Relaxed point defects in Ge4Pt4Ga3 (P63mc)

Each is one defect in a periodic cell, named by the atoms that it adds and removes. Nearby atoms may have rearranged, and its site needn't be the most stable one. Unless it was free, the lattice is the bulk crystal's, which may come from another functional.

One interstitial H atom (Ga18Ge24HPt24), relaxed in LDA with the lattice free:
67
Lattice="6.0367 3.4523 -0.003 -0.0286 6.9541 0.003 -0.0198 0.0114 26.905" pbc="T T T"
Ge 4.039 4.619 0.738
Ge 0.003 4.635 0.753
Ge 2.007 8.106 0.753
Pt 0.009 2.308 1.793
Pt 2.036 5.775 1.775
Pt 4.025 9.264 1.793
Ga 2.027 3.437 2.788
Ga 0.018 6.94 2.776
Ga 4.056 6.952 2.788
Ge 2.075 5.752 4.308
Ge 0.001 2.282 4.386
Ge 4.044 9.284 4.386
Pt 0.142 6.868 5.336
Pt 2.013 3.453 5.357
Pt 4.035 6.956 5.357
H 5.151 3.977 6.652
Ge 0.002 4.605 6.703
Ge 2.033 8.122 6.703
Ge 3.62 4.861 6.77
Pt 1.948 3.453 8.086
Pt 0.058 6.917 8.099
Pt 4.003 7.013 8.086
Ga 4.023 2.375 9.032
Ga 5.974 5.754 9.032
Ga 2.017 5.786 9.082
Ge 1.995 3.464 10.626
Ge -0.02 6.962 10.634
Ge 4.017 6.966 10.626
Pt 4.022 2.326 11.635
Pt 1.998 5.797 11.636
Pt 6.016 5.78 11.635
Ga 2.003 1.17 12.672
Ga 4.003 4.64 12.679
Ga -0.028 4.654 12.675
Ge -0.008 2.33 14.235
Ge 4.026 2.314 14.232
Ge 1.992 5.801 14.233
Pt 2.008 1.168 15.269
Pt 4.008 4.637 15.271
Pt -0.025 4.651 15.272
Ga 1.99 3.489 16.271
Ga 6.023 3.473 16.266
Ga 3.993 6.958 16.271
Ge 2.006 1.168 17.849
Ge 4.009 4.636 17.851
Ge -0.025 4.652 17.852
Pt -0.013 0.02 18.83
Pt 1.989 3.49 18.83
Pt 3.992 6.959 18.83
Ge 4.006 2.324 20.156
Ge 1.975 5.81 20.159
Ge 6.01 5.794 20.156
Pt -0.01 0.019 21.513
Pt 1.991 3.489 21.514
Pt 3.994 6.957 21.514
Ga 4.015 4.633 22.456
Ga -0.021 4.65 22.459
Ga 1.982 8.119 22.459
Ge -0.008 0.018 24.042
Ge 1.994 3.487 24.04
Ge 3.997 6.955 24.04
Pt -0.021 4.647 25.058
Pt 4.013 4.634 25.052
Pt 1.984 8.121 25.058
Ga -0.002 2.325 26.095
Ga 2.001 5.795 26.086
Ga 4.005 9.265 26.095
